Relaxed crystal structures

FeNbF6 (P-1), relaxed in r2SCAN+U:
{"group": "P-1", "cell": {"a": 5.166, "b": 5.205, "c": 5.778, "alpha": 90.34, "beta": 119.16, "gamma": 118.01}, "sites": [["Fe", "1a", 0, 0, 0], ["Nb", "1g", 0, 0.5, 0.5], ["F", "2i", 0.1167, 0.2616, 0.7498], ["F", "2i", 0.1183, 0.3745, 0.2619], ["F", "2i", 0.5048, 0.1295, 0.2518]]}

LiFe2F6 (C2), relaxed in r2SCAN+U:
{"group": "C2", "cell": {"a": 5.014, "b": 8.723, "c": 4.519, "beta": 91.14}, "sites": [["Li", "2a", 0, 0, 0], ["Fe", "2a", 0, 0.331, 0], ["Fe", "2b", 0, 0.665, 0.5], ["F", "4c", 0.1563, 0.1706, 0.7657], ["F", "4c", 0.1589, 0.4918, 0.7621], ["F", "4c", 0.1725, 0.8349, 0.7617]]}

LiMnFeF6 (P312), relaxed in r2SCAN+U:
{"group": "P312", "cell": {"a": 5.038, "c": 4.615}, "sites": [["Li", "1a", 0, 0, 0], ["Mn", "1d", "1/3", "2/3", 0.5], ["Fe", "1e", "2/3", "1/3", 0], ["F", "6l", 0.343, 0.0147, 0.7671]]}

Mn2FeF7 (C2/m), relaxed in r2SCAN+U:
{"group": "C2/m", "cell": {"a": 8.798, "b": 6.58, "c": 5.228, "beta": 110.1}, "sites": [["Fe", "2a", 0, 0, 0], ["Mn", "4i", 0.7029, 0, 0.4126], ["F", "4i", 0.141, 0, -0.2065], ["F", "8j", 0.1411, 0.1973, 0.2551], ["F", "2d", 0.5, 0, 0.5]]}
